Relaxed structures from a DFT study of these cases:
- RuO4 adsorbed on a full inhibitor layer of trimethoxy(propyl)silane (bound by Si(nPr)(OMe)3 → SiC5H13O2* + CH3O*; 1.7 per nm²) on bare TiN(100)
- the reaction RuO4 → RuO3* + O* at a full inhibitor layer of trimethoxy(propyl)silane (bound by Si(nPr)(OMe)3 → SiC5H13O2* + CH3O*; 1.7 per nm²) on bare TiN(100)
- the reaction RuO4 → RuO3* + O* at a full inhibitor layer of trimethoxy(propyl)silane (bound by Si(nPr)(OMe)3 → SiC5H13O2* + CH3O*; 1.7 per nm²), less one molecule per cell, on bare TiN(100)

They can include metastable forms and reference structures, such as a clean host or a free molecule. Learned potentials proposed many of the starting structures, and made any amorphous part.

A slab (C18H48N80O13RuSi3Ti80), relaxed in r2SCAN+rVV10 with the first 80 atoms held:
243
Lattice="13.3585 0 0 0 13.3585 0 0 0 27.5" pbc="T T F"
N 0 0 6
N 6.679 0 6
Ti 4.676 0.668 6
Ti 11.355 0.668 6
N 2.672 1.336 6
N 9.351 1.336 6
Ti 0.668 2.004 6
Ti 7.347 2.004 6
N 5.343 2.672 6
N 12.023 2.672 6
Ti 3.34 3.34 6
Ti 10.019 3.34 6
N 1.336 4.008 6
N 8.015 4.008 6
Ti 6.011 4.676 6
Ti 12.691 4.676 6
N 4.008 5.343 6
N 10.687 5.343 6
Ti 2.004 6.011 6
Ti 8.683 6.011 6
N 0 6.679 6
N 6.679 6.679 6
Ti 4.676 7.347 6
Ti 11.355 7.347 6
N 2.672 8.015 6
N 9.351 8.015 6
Ti 0.668 8.683 6
Ti 7.347 8.683 6
N 5.343 9.351 6
N 12.023 9.351 6
Ti 3.34 10.019 6
Ti 10.019 10.019 6
N 1.336 10.687 6
N 8.015 10.687 6
Ti 6.011 11.355 6
Ti 12.691 11.355 6
N 4.008 12.023 6
N 10.687 12.023 6
Ti 2.004 12.691 6
Ti 8.683 12.691 6
Ti 0 0 8.112
Ti 6.679 0 8.112
N 4.676 0.668 8.112
N 11.355 0.668 8.112
Ti 2.672 1.336 8.112
Ti 9.351 1.336 8.112
N 0.668 2.004 8.112
N 7.347 2.004 8.112
Ti 5.343 2.672 8.112
Ti 12.023 2.672 8.112
N 3.34 3.34 8.112
N 10.019 3.34 8.112
Ti 1.336 4.008 8.112
Ti 8.015 4.008 8.112
N 6.011 4.676 8.112
N 12.691 4.676 8.112
Ti 4.008 5.343 8.112
Ti 10.687 5.343 8.112
N 2.004 6.011 8.112
N 8.683 6.011 8.112
Ti 0 6.679 8.112
Ti 6.679 6.679 8.112
N 4.676 7.347 8.112
N 11.355 7.347 8.112
Ti 2.672 8.015 8.112
Ti 9.351 8.015 8.112
N 0.668 8.683 8.112
N 7.347 8.683 8.112
Ti 5.343 9.351 8.112
Ti 12.023 9.351 8.112
N 3.34 10.019 8.112
N 10.019 10.019 8.112
Ti 1.336 10.687 8.112
Ti 8.015 10.687 8.112
N 6.011 11.355 8.112
N 12.691 11.355 8.112
Ti 4.008 12.023 8.112
Ti 10.687 12.023 8.112
N 2.004 12.691 8.112
N 8.683 12.691 8.112
Ti 3.344 10 10.146
N 6.687 0.003 10.242
Ti 4.663 0.691 10.219
Ti 11.356 0.682 10.207
N 9.343 1.338 10.244
Ti 0.664 2.008 10.208
Ti 7.331 1.998 10.179
N 5.346 2.672 10.242
N 12.032 2.666 10.248
Ti 3.348 3.321 10.215
Ti 10.053 3.323 10.216
N 1.337 4.012 10.233
Ti 5.97 4.671 10.207
Ti 12.672 4.655 10.225
N 10.69 5.345 10.247
Ti 2.017 6.032 10.238
Ti 8.693 5.995 10.231
N 0.004 6.665 10.242
N 6.674 6.676 10.229
Ti 4.657 7.353 10.218
Ti 11.37 7.351 10.215
N 9.356 8.015 10.246
Ti 0.663 8.675 10.242
Ti 7.332 8.689 10.23
N 12.023 9.345 10.245
N 5.336 9.356 10.248
Ti 10.043 10.03 10.207
N 1.34 10.694 10.245
N 8.022 10.687 10.231
Ti 12.661 11.342 10.224
Ti 6.006 11.37 10.233
N 4.005 12.018 10.231
Ti 2.022 12.719 10.201
Ti 8.717 12.686 10.208
N 0.002 13.354 10.227
N 2.664 1.342 10.253
N 8.008 3.995 10.251
N 4 5.344 10.261
N 2.67 8.026 10.252
N 10.691 12.03 10.255
Ti 9.441 1.326 12.226
Ti 1.354 4.004 12.214
Ti 8.024 4.082 12.231
Ti 10.662 5.234 12.242
Ti 6.664 6.661 12.212
Ti 9.243 8.014 12.233
Ti 1.284 10.713 12.223
Ti 8.045 10.701 12.21
Ti 4.01 12.101 12.204
Ti 13.346 13.353 12.205
N 4.666 0.661 12.319
N 11.357 0.67 12.305
N 0.682 1.997 12.3
Ti 5.209 2.714 12.291
N 3.319 3.342 12.335
N 10.014 3.323 12.339
N 6.024 4.671 12.31
N 12.69 4.662 12.332
Ti 0.086 6.652 12.286
N 4.681 7.371 12.307
Ti 2.63 7.921 12.312
N 0.663 8.696 12.346
Ti 5.485 9.347 12.306
Ti 12.046 9.469 12.298
N 10.008 10.012 12.32
N 1.997 12.69 12.308
N 8.688 12.698 12.327
Ti 6.679 13.245 12.28
N 2.002 5.997 12.399
N 8.675 5.995 12.395
N 7.359 8.681 12.411
N 6.019 11.356 12.373
N 12.707 11.375 12.382
Ti 2.637 1.303 12.543
Ti 4.012 5.379 12.489
Ti 12.067 2.665 12.624
Ti 10.675 12.029 12.558
N 7.399 2.032 12.749
N 11.297 7.318 12.662
N 3.309 10.113 12.797
Si 11.643 7.445 14.337
O 2.629 1.291 14.388
Si 6.967 1.831 14.393
O 12.12 2.549 14.398
O 4.225 5.457 14.363
Si 3.508 9.742 14.44
O 10.588 12.019 14.388
O 6.677 0.173 14.463
O 5.472 2.562 14.474
O 13.159 6.747 14.499
O 2.728 8.28 14.548
O 11.871 9.087 14.481
O 5.153 9.459 14.541
H 5.741 6.828 14.654
H 8.595 7.238 14.82
H 0.975 11.022 14.895
H 1.947 12.482 14.874
H 4.675 0.024 15.011
H 6.171 5.128 14.978
C 5.355 5.865 15.046
H 5.624 11.87 14.955
H 1.514 2.871 15.136
H 12.642 4.801 15.052
H 1.023 5.197 15.069
H 8.677 12.263 15.119
C 5.642 12.92 15.238
H 0.763 1.286 15.276
C 1.725 1.809 15.32
C 0.021 5.558 15.299
H 9.39 10.64 15.33
C 9.61 11.722 15.332
H 3.91 3.473 15.426
H 7.011 9.221 15.351
H 2.698 6.492 15.54
H 12.174 10.804 15.54
C 1.664 11.633 15.5
H 9.043 2.411 15.564
H 10.501 5.713 15.59
C 4.754 2.844 15.685
C 10.544 6.814 15.664
C 5.982 9.33 15.693
C 12.219 9.731 15.709
C 7.977 2.426 15.796
C 9.129 7.381 15.772
C 2.546 7.544 15.764
C 2.925 10.821 15.839
H 7.752 3.499 15.897
O 10.588 3.873 15.964
H 9.158 8.463 15.951
H 13.223 9.429 16.016
H 4.407 1.917 16.137
H 5.14 6.022 16.114
H 1.54 7.721 16.144
Ru 11.741 2.522 16.221
H 3.707 11.493 16.203
H 2.117 1.719 16.339
H 5.702 8.449 16.27
H 5.902 10.217 16.326
H 9.95 12.013 16.332
H 5.866 13.013 16.304
H 5.41 3.375 16.378
H 13.316 5.802 16.359
H 3.278 7.856 16.513
H 11.501 9.457 16.486
H 0.023 12.68 16.483
O 10.877 1.091 16.609
H 11.079 6.982 16.611
H 8.351 5.602 16.713
H 2.708 10.148 16.68
C 0.928 12.124 16.739
C 8.354 6.681 16.883
H 7.321 7.029 16.951
H 8.243 0.745 17.105
C 7.745 1.718 17.143
O 13.079 3.092 17.129
H 6.679 1.526 17.316
H 1.568 12.788 17.325
H 0.641 11.29 17.386
H 8.832 6.85 17.851
H 9.336 2.798 18.122
C 8.294 2.535 18.304
H 7.732 3.467 18.417
H 8.229 1.986 19.245

A slab (C18H48N80O13RuSi3Ti80, net moment 1.9 μB), relaxed in r2SCAN+rVV10 with the first 80 atoms held:
243
Lattice="13.3585 0 0 0 13.3585 0 0 0 27.5" pbc="T T F"
N 0 0 6
N 6.679 0 6
Ti 4.676 0.668 6
Ti 11.355 0.668 6
N 2.672 1.336 6
N 9.351 1.336 6
Ti 0.668 2.004 6
Ti 7.347 2.004 6
N 5.343 2.672 6
N 12.023 2.672 6
Ti 3.34 3.34 6
Ti 10.019 3.34 6
N 1.336 4.008 6
N 8.015 4.008 6
Ti 6.011 4.676 6
Ti 12.691 4.676 6
N 4.008 5.343 6
N 10.687 5.343 6
Ti 2.004 6.011 6
Ti 8.683 6.011 6
N 0 6.679 6
N 6.679 6.679 6
Ti 4.676 7.347 6
Ti 11.355 7.347 6
N 2.672 8.015 6
N 9.351 8.015 6
Ti 0.668 8.683 6
Ti 7.347 8.683 6
N 5.343 9.351 6
N 12.023 9.351 6
Ti 3.34 10.019 6
Ti 10.019 10.019 6
N 1.336 10.687 6
N 8.015 10.687 6
Ti 6.011 11.355 6
Ti 12.691 11.355 6
N 4.008 12.023 6
N 10.687 12.023 6
Ti 2.004 12.691 6
Ti 8.683 12.691 6
Ti 0 0 8.112
Ti 6.679 0 8.112
N 4.676 0.668 8.112
N 11.355 0.668 8.112
Ti 2.672 1.336 8.112
Ti 9.351 1.336 8.112
N 0.668 2.004 8.112
N 7.347 2.004 8.112
Ti 5.343 2.672 8.112
Ti 12.023 2.672 8.112
N 3.34 3.34 8.112
N 10.019 3.34 8.112
Ti 1.336 4.008 8.112
Ti 8.015 4.008 8.112
N 6.011 4.676 8.112
N 12.691 4.676 8.112
Ti 4.008 5.343 8.112
Ti 10.687 5.343 8.112
N 2.004 6.011 8.112
N 8.683 6.011 8.112
Ti 0 6.679 8.112
Ti 6.679 6.679 8.112
N 4.676 7.347 8.112
N 11.355 7.347 8.112
Ti 2.672 8.015 8.112
Ti 9.351 8.015 8.112
N 0.668 8.683 8.112
N 7.347 8.683 8.112
Ti 5.343 9.351 8.112
Ti 12.023 9.351 8.112
N 3.34 10.019 8.112
N 10.019 10.019 8.112
Ti 1.336 10.687 8.112
Ti 8.015 10.687 8.112
N 6.011 11.355 8.112
N 12.691 11.355 8.112
Ti 4.008 12.023 8.112
Ti 10.687 12.023 8.112
N 2.004 12.691 8.112
N 8.683 12.691 8.112
Ti 3.344 10 10.146
N 6.688 0.002 10.236
Ti 4.664 0.691 10.218
Ti 11.358 0.683 10.212
N 9.344 1.336 10.243
Ti 0.659 2.01 10.214
Ti 7.333 1.997 10.176
N 5.348 2.672 10.246
Ti 3.349 3.321 10.218
Ti 10.055 3.319 10.215
N 1.339 4.011 10.234
N 8.009 3.994 10.25
Ti 5.97 4.671 10.207
Ti 12.676 4.653 10.224
N 10.689 5.345 10.236
Ti 2.018 6.031 10.239
Ti 8.688 5.997 10.227
N 0.005 6.665 10.239
N 6.672 6.675 10.228
Ti 4.657 7.351 10.218
Ti 11.372 7.353 10.217
N 9.355 8.016 10.242
Ti 0.665 8.676 10.244
Ti 7.331 8.688 10.229
N 12.024 9.347 10.245
N 5.335 9.355 10.248
Ti 10.044 10.031 10.206
N 1.339 10.694 10.245
N 8.022 10.687 10.229
Ti 12.66 11.344 10.225
Ti 6.006 11.369 10.23
N 4.005 12.017 10.229
Ti 2.021 12.72 10.202
Ti 8.719 12.686 10.208
N 0.002 13.355 10.229
N 2.662 1.343 10.256
N 12.032 2.666 10.254
N 4.001 5.343 10.262
N 2.671 8.026 10.253
N 10.692 12.031 10.258
Ti 9.443 1.322 12.225
Ti 1.354 4.002 12.216
Ti 8.025 4.082 12.227
Ti 10.662 5.242 12.215
Ti 6.665 6.66 12.211
Ti 9.241 8.018 12.226
Ti 1.282 10.713 12.224
Ti 8.046 10.701 12.208
Ti 4.008 12.101 12.203
Ti 13.345 13.356 12.21
N 4.669 0.664 12.317
N 11.361 0.678 12.316
N 0.672 2.002 12.319
Ti 5.221 2.713 12.296
N 3.326 3.343 12.337
N 10.018 3.328 12.349
N 6.028 4.669 12.31
N 12.685 4.662 12.331
Ti 0.093 6.654 12.277
N 4.682 7.369 12.308
Ti 2.631 7.92 12.312
Ti 5.484 9.346 12.305
Ti 12.044 9.467 12.295
N 10.006 10.01 12.319
N 1.996 12.69 12.307
N 8.688 12.697 12.331
Ti 6.674 13.239 12.271
N 2.005 5.995 12.401
N 8.677 5.996 12.394
N 0.662 8.695 12.35
N 7.358 8.682 12.409
N 6.017 11.351 12.366
N 12.706 11.375 12.383
Ti 2.648 1.303 12.53
Ti 4.015 5.376 12.489
N 11.302 7.317 12.635
Ti 10.674 12.024 12.564
N 7.406 2.021 12.748
Ti 12.058 2.674 12.661
N 3.307 10.111 12.796
Si 11.631 7.417 14.31
O 6.625 0.136 14.439
O 2.675 1.283 14.378
Si 6.997 1.779 14.391
O 4.236 5.451 14.365
Si 3.503 9.743 14.44
O 10.591 12.004 14.391
O 5.554 2.592 14.516
O 12.053 2.647 14.451
O 13.155 6.745 14.496
O 11.826 9.055 14.5
O 5.148 9.459 14.543
H 5.746 6.831 14.645
O 2.726 8.278 14.551
H 8.556 7.23 14.803
H 4.604 0.055 14.939
H 0.959 11.017 14.886
H 5.507 11.869 14.898
H 1.934 12.475 14.862
H 12.733 4.761 14.981
H 6.186 5.133 14.975
C 5.366 5.866 15.043
H 1.562 2.865 15.124
H 1.074 5.254 15.098
H 8.668 12.226 15.095
H 0.794 1.281 15.232
C 5.549 12.918 15.184
C 1.758 1.798 15.299
C 0.046 5.559 15.285
H 7.021 9.332 15.348
H 10.419 5.62 15.436
C 9.631 11.769 15.368
H 9.142 1.807 15.528
H 3.973 3.48 15.457
H 2.748 6.493 15.549
H 9.47 10.686 15.499
C 1.647 11.63 15.491
C 10.508 6.707 15.584
H 12.158 10.748 15.589
C 4.818 2.854 15.722
C 9.118 7.322 15.744
C 5.987 9.368 15.691
C 12.221 9.672 15.729
C 8.129 2.137 15.789
C 2.576 7.542 15.77
C 2.907 10.818 15.837
H 8.227 3.22 15.936
H 9.198 8.396 15.952
H 13.241 9.375 15.984
H 5.154 6.028 16.111
H 4.469 1.921 16.16
H 1.573 7.701 16.166
H 3.682 11.491 16.214
H 2.126 1.694 16.324
Ru 11.82 2.578 16.323
H 13.277 5.776 16.346
H 5.766 8.459 16.253
H 5.85 10.236 16.34
H 9.957 12.198 16.323
H 5.751 12.998 16.255
H 5.462 3.384 16.427
O 10.578 3.79 16.493
H 11.043 6.772 16.543
H 3.312 7.872 16.509
H 11.542 9.369 16.53
H 0.008 12.69 16.471
O 11.28 0.956 16.626
H 8.27 5.556 16.659
H 2.681 10.141 16.673
C 0.909 12.127 16.727
C 8.344 6.627 16.859
H 7.906 0.372 17.003
H 7.336 7.03 16.972
C 7.721 1.446 17.107
O 13.297 3.018 17.103
H 6.646 1.557 17.287
H 1.553 12.787 17.313
H 0.618 11.294 17.374
H 8.863 6.739 17.814
H 9.548 1.788 18.206
C 8.481 1.977 18.315
H 8.342 3.056 18.419
H 8.135 1.496 19.233

A slab (C18H48N80O13RuSi3Ti80), relaxed in r2SCAN+rVV10 with the first 80 atoms held:
243
Lattice="13.3585 0 0 0 13.3585 0 0 0 27.5" pbc="T T F"
N 0 0 6
N 6.679 0 6
Ti 4.676 0.668 6
Ti 11.355 0.668 6
N 2.672 1.336 6
N 9.351 1.336 6
Ti 0.668 2.004 6
Ti 7.347 2.004 6
N 5.343 2.672 6
N 12.023 2.672 6
Ti 3.34 3.34 6
Ti 10.019 3.34 6
N 1.336 4.008 6
N 8.015 4.008 6
Ti 6.011 4.676 6
Ti 12.691 4.676 6
N 4.008 5.343 6
N 10.687 5.343 6
Ti 2.004 6.011 6
Ti 8.683 6.011 6
N 0 6.679 6
N 6.679 6.679 6
Ti 4.676 7.347 6
Ti 11.355 7.347 6
N 2.672 8.015 6
N 9.351 8.015 6
Ti 0.668 8.683 6
Ti 7.347 8.683 6
N 5.343 9.351 6
N 12.023 9.351 6
Ti 3.34 10.019 6
Ti 10.019 10.019 6
N 1.336 10.687 6
N 8.015 10.687 6
Ti 6.011 11.355 6
Ti 12.691 11.355 6
N 4.008 12.023 6
N 10.687 12.023 6
Ti 2.004 12.691 6
Ti 8.683 12.691 6
Ti 0 0 8.112
Ti 6.679 0 8.112
N 4.676 0.668 8.112
N 11.355 0.668 8.112
Ti 2.672 1.336 8.112
Ti 9.351 1.336 8.112
N 0.668 2.004 8.112
N 7.347 2.004 8.112
Ti 5.343 2.672 8.112
Ti 12.023 2.672 8.112
N 3.34 3.34 8.112
N 10.019 3.34 8.112
Ti 1.336 4.008 8.112
Ti 8.015 4.008 8.112
N 6.011 4.676 8.112
N 12.691 4.676 8.112
Ti 4.008 5.343 8.112
Ti 10.687 5.343 8.112
N 2.004 6.011 8.112
N 8.683 6.011 8.112
Ti 0 6.679 8.112
Ti 6.679 6.679 8.112
N 4.676 7.347 8.112
N 11.355 7.347 8.112
Ti 2.672 8.015 8.112
Ti 9.351 8.015 8.112
N 0.668 8.683 8.112
N 7.347 8.683 8.112
Ti 5.343 9.351 8.112
Ti 12.023 9.351 8.112
N 3.34 10.019 8.112
N 10.019 10.019 8.112
Ti 1.336 10.687 8.112
Ti 8.015 10.687 8.112
N 6.011 11.355 8.112
N 12.691 11.355 8.112
Ti 4.008 12.023 8.112
Ti 10.687 12.023 8.112
N 2.004 12.691 8.112
N 8.683 12.691 8.112
Ti 4.664 0.692 10.228
Ti 11.35 0.678 10.212
N 9.348 1.336 10.245
Ti 0.656 2.009 10.209
Ti 7.346 2.013 10.242
N 12.031 2.661 10.215
Ti 3.353 3.315 10.223
Ti 10.049 3.329 10.199
N 1.335 4.011 10.234
N 8.006 4.009 10.244
Ti 5.974 4.67 10.2
Ti 12.655 4.659 10.211
Ti 2.016 6.024 10.243
Ti 8.701 5.983 10.191
N 0.003 6.664 10.249
N 6.675 6.678 10.228
Ti 4.651 7.347 10.217
Ti 11.366 7.347 10.231
N 2.667 8.02 10.247
N 9.35 8.017 10.242
Ti 0.664 8.669 10.228
Ti 7.327 8.698 10.239
N 5.337 9.359 10.247
Ti 3.348 10.005 10.198
Ti 10.043 10.036 10.205
N 1.335 10.694 10.241
N 8.02 10.696 10.229
Ti 12.657 11.333 10.223
Ti 6.008 11.379 10.231
N 4.009 12.025 10.24
Ti 2.028 12.721 10.21
Ti 8.712 12.691 10.203
N -0.001 13.351 10.229
N 6.685 0.009 10.268
N 2.662 1.343 10.265
N 5.348 2.671 10.255
N 3.999 5.338 10.263
N 10.687 5.349 10.262
N 12.021 9.335 10.252
N 10.692 12.026 10.258
Ti 1.352 4.014 12.209
Ti 6.651 6.687 12.202
Ti 9.255 8.036 12.214
Ti 1.268 10.707 12.208
Ti 8.029 10.719 12.211
Ti 4.034 12.123 12.223
Ti 13.355 13.342 12.205
N 11.369 0.657 12.31
Ti 9.393 1.236 12.336
N 0.654 2.002 12.305
N 7.343 2.011 12.287
Ti 5.313 2.657 12.349
N 3.329 3.327 12.345
N 10.038 3.312 12.256
N 6.014 4.698 12.281
N 12.708 4.655 12.273
N 8.653 6.021 12.307
Ti 0.058 6.671 12.306
N 4.679 7.362 12.317
Ti 2.639 7.903 12.3
N 0.681 8.69 12.322
Ti 5.484 9.347 12.298
Ti 12.042 9.398 12.341
N 10.002 10.018 12.321
N 2.003 12.678 12.337
N 8.696 12.679 12.319
N 4.662 0.673 12.361
Ti 7.952 4.097 12.378
Ti 10.667 5.254 12.434
N 2 5.986 12.399
N 7.36 8.689 12.415
N 6.017 11.379 12.378
N 12.712 11.354 12.383
Ti 6.687 13.356 12.358
Ti 4.015 5.337 12.515
Ti 2.618 1.328 12.563
N 11.295 7.336 12.552
Ti 10.704 11.99 12.567
Ti 12.084 2.658 12.676
N 3.324 10.082 12.698
O 9.17 1.65 14.25
Ru 10.063 3.479 14.265
O 8.016 3.783 14.277
O 10.843 5.498 14.289
O 11.965 8.912 14.327
O 2.388 1.36 14.385
O 5.864 2.622 14.412
O 11.999 2.792 14.426
O 4.198 5.364 14.377
Si 11.431 7.139 14.368
Si 3.496 9.769 14.359
O 10.8 12.093 14.403
O 6.971 0.427 14.46
O 13.084 6.692 14.52
O 2.738 8.302 14.529
O 5.138 9.518 14.507
Si 7.549 2.137 14.672
H 5.77 6.662 14.721
H 1.922 3.294 14.939
H 7.123 11.794 14.902
H 12.906 4.662 15.017
H 1.191 5.368 15.044
H 8.324 7.612 15.045
H 12.661 12.804 14.976
H 3.624 12.855 15.035
H 6.1 4.948 15.071
C 5.326 5.722 15.108
H 0.481 9.229 15.112
H 8.632 12.714 15.141
H 11.316 0.585 15.16
H 0.638 2.094 15.201
C 1.721 2.248 15.23
C 7.545 12.744 15.246
C 11.586 12.887 15.239
H 4.08 3.083 15.273
C 0.139 5.541 15.273
C 12.793 9.473 15.321
H 12.655 10.554 15.329
H 4.561 1.375 15.425
C 4.911 2.405 15.447
H 8.831 5.986 15.424
H 6.976 9.437 15.401
H 1.864 11.205 15.454
H 2.867 6.549 15.576
C 5.928 9.321 15.677
C 2.902 10.924 15.677
C 8.871 7.014 15.79
C 2.635 7.592 15.771
C 10.324 7.494 15.873
C 3.729 12.193 15.901
H 4.794 11.957 15.985
H 5.78 8.317 16.073
H 9.592 3.666 16.223
H 5.06 5.91 16.159
H 1.622 7.7 16.159
H 10.346 8.549 16.157
H 2.077 2.131 16.261
H 0.044 5.755 16.343
H 12.533 9.078 16.309
H 11.483 12.559 16.281
H 7.272 12.873 16.298
H 5.35 2.628 16.421
H 5.671 10.06 16.439
C 7.854 2.372 16.542
H 3.348 7.991 16.498
H 9.989 1.945 16.563
H 2.844 10.347 16.611
H 10.807 6.938 16.693
C 9.311 2.757 16.832
H 7.22 3.196 16.89
H 7.141 6.71 17.082
C 8.158 7.106 17.134
C 3.261 12.935 17.146
H 2.208 13.208 17.051
H 7.6 1.508 17.166
H 3.832 0.49 17.316
H 8.106 8.136 17.498
H 8.698 6.525 17.886
H 3.365 12.303 18.033
C 9.565 3.19 18.272
H 10.607 3.476 18.428
H 8.929 4.036 18.543
H 9.333 2.368 18.955

A slab (C12H32N80O10RuSi2Ti80), relaxed in r2SCAN+rVV10 with the first 80 atoms held:
217
Lattice="13.3585 0 0 0 13.3585 0 0 0 25" pbc="T T F"
N 0 0 6
N 6.679 0 6
Ti 4.676 0.668 6
Ti 11.355 0.668 6
N 2.672 1.336 6
N 9.351 1.336 6
Ti 0.668 2.004 6
Ti 7.347 2.004 6
N 5.343 2.672 6
N 12.023 2.672 6
Ti 3.34 3.34 6
Ti 10.019 3.34 6
N 1.336 4.008 6
N 8.015 4.008 6
Ti 6.011 4.676 6
Ti 12.691 4.676 6
N 4.008 5.343 6
N 10.687 5.343 6
Ti 2.004 6.011 6
Ti 8.683 6.011 6
N 0 6.679 6
N 6.679 6.679 6
Ti 4.676 7.347 6
Ti 11.355 7.347 6
N 2.672 8.015 6
N 9.351 8.015 6
Ti 0.668 8.683 6
Ti 7.347 8.683 6
N 5.343 9.351 6
N 12.023 9.351 6
Ti 3.34 10.019 6
Ti 10.019 10.019 6
N 1.336 10.687 6
N 8.015 10.687 6
Ti 6.011 11.355 6
Ti 12.691 11.355 6
N 4.008 12.023 6
N 10.687 12.023 6
Ti 2.004 12.691 6
Ti 8.683 12.691 6
Ti 0 0 8.112
Ti 6.679 0 8.112
N 4.676 0.668 8.112
N 11.355 0.668 8.112
Ti 2.672 1.336 8.112
Ti 9.351 1.336 8.112
N 0.668 2.004 8.112
N 7.347 2.004 8.112
Ti 5.343 2.672 8.112
Ti 12.023 2.672 8.112
N 3.34 3.34 8.112
N 10.019 3.34 8.112
Ti 1.336 4.008 8.112
Ti 8.015 4.008 8.112
N 6.011 4.676 8.112
N 12.691 4.676 8.112
Ti 4.008 5.343 8.112
Ti 10.687 5.343 8.112
N 2.004 6.011 8.112
N 8.683 6.011 8.112
Ti 0 6.679 8.112
Ti 6.679 6.679 8.112
N 4.676 7.347 8.112
N 11.355 7.347 8.112
Ti 2.672 8.015 8.112
Ti 9.351 8.015 8.112
N 0.668 8.683 8.112
N 7.347 8.683 8.112
Ti 5.343 9.351 8.112
Ti 12.023 9.351 8.112
N 3.34 10.019 8.112
N 10.019 10.019 8.112
Ti 1.336 10.687 8.112
Ti 8.015 10.687 8.112
N 6.011 11.355 8.112
N 12.691 11.355 8.112
Ti 4.008 12.023 8.112
Ti 10.687 12.023 8.112
N 2.004 12.691 8.112
N 8.683 12.691 8.112
Ti 11.368 0.629 10.199
Ti 4.628 0.655 10.245
N 2.671 1.337 10.237
N 9.354 1.331 10.229
Ti 0.698 1.942 10.206
Ti 7.329 1.998 10.235
N 12.037 2.662 10.24
Ti 3.353 3.334 10.226
Ti 10.013 3.336 10.224
N 1.334 3.992 10.239
N 8 4.001 10.234
Ti 5.978 4.68 10.21
Ti 12.694 4.695 10.217
N 10.692 5.346 10.234
Ti 2.011 6.008 10.213
Ti 8.688 6.005 10.228
N 0.011 6.686 10.239
N 6.675 6.682 10.225
Ti 4.664 7.322 10.197
Ti 11.364 7.343 10.194
N 2.673 8.028 10.234
N 9.364 8.021 10.239
Ti 0.656 8.703 10.239
Ti 7.36 8.682 10.216
N 5.337 9.352 10.235
Ti 10.051 10.042 10.214
Ti 3.316 10.07 10.204
N 1.332 10.689 10.233
N 8.011 10.687 10.232
Ti 5.982 11.389 10.22
Ti 12.72 11.376 10.22
N 4.001 12.025 10.237
Ti 8.695 12.689 10.205
N 0.004 13.355 10.239
N 6.672 0.005 10.256
N 5.339 2.664 10.256
N 3.999 5.34 10.262
N 12.027 9.362 10.258
N 10.693 12.022 10.261
Ti 2.006 12.681 10.269
Ti 9.437 1.333 12.213
Ti 12.037 2.696 12.214
Ti 1.341 3.994 12.219
Ti 8.047 4.097 12.214
Ti 10.669 5.26 12.224
Ti 6.659 6.682 12.211
Ti 2.696 8.019 12.205
Ti 9.256 8.02 12.231
Ti 5.375 9.359 12.212
Ti 8.043 10.669 12.213
N 4.695 0.674 12.306
N 0.651 2.026 12.318
Ti 5.237 2.754 12.297
N 6.019 4.693 12.323
Ti 0.106 6.606 12.279
N 4.681 7.376 12.322
N 0.675 8.675 12.324
Ti 12.026 9.472 12.291
N 3.356 9.984 12.297
N 10.006 10 12.323
N 12.671 11.337 12.322
N 1.993 12.704 12.305
N 8.667 12.696 12.29
Ti 6.654 13.233 12.292
N 11.349 0.681 12.354
N 3.32 3.345 12.367
N 10.022 3.34 12.387
N 12.694 4.66 12.363
N 2.007 6.016 12.361
N 8.677 6.014 12.396
N 7.344 8.682 12.397
N 6.019 11.334 12.366
Ti 3.986 5.393 12.526
Ti 10.634 12.021 12.514
N 7.379 2.029 12.633
Ti 13.276 0.009 12.663
Ti 2.663 1.365 12.68
N 11.319 7.313 12.713
Ti 1.359 10.638 12.68
Ti 4.009 11.993 12.691
Si 7.089 1.891 14.311
Ru 2.051 12.556 14.29
O 2.642 1.168 14.411
O 4.106 5.528 14.394
Si 11.73 7.476 14.361
O 1.416 10.629 14.44
O 3.978 11.939 14.45
O 10.423 11.96 14.365
O 0.115 13.253 14.391
O 6.851 0.258 14.504
H 9.747 1.022 14.467
O 5.652 2.685 14.503
O 13.238 6.758 14.466
O 11.896 9.112 14.529
H 8.417 11.604 14.674
H 8.742 7.406 14.813
H 6.095 5.479 14.946
H 11.144 3.079 14.965
H 5.33 7.093 14.955
H 1.273 8.2 15.041
H 9.508 10.23 14.999
H 8.724 3.507 15.056
H 1.8 6.488 15.136
C 9.413 11.324 15.064
C 5.156 6.021 15.155
C 0.974 7.18 15.304
C 9.657 1.579 15.414
C 8.434 2.514 15.431
H 10.522 5.655 15.404
H 12.161 10.925 15.446
H 6.385 11.912 15.546
H 11.816 1.558 15.593
H 4.184 3.622 15.569
C 10.625 6.723 15.649
C 10.987 2.265 15.683
C 4.836 2.761 15.692
C 12.22 9.873 15.714
C 6.382 12.986 15.709
H 4.228 1.863 15.769
C 9.241 7.361 15.794
H 5.357 13.284 15.914
H 13.232 9.647 16.038
H 9.5 0.769 16.132
H 9.347 8.398 16.127
H 9.427 11.605 16.127
H 4.948 5.916 16.228
H 8.181 5.577 16.415
H 0.667 7.142 16.351
H 8.085 2.68 16.456
H 11.491 9.635 16.493
H 7.055 13.246 16.532
H 5.484 2.896 16.562
H 11.148 6.74 16.615
H 11.007 2.709 16.682
C 8.339 6.602 16.759
H 7.363 7.08 16.854
H 8.791 6.553 17.753
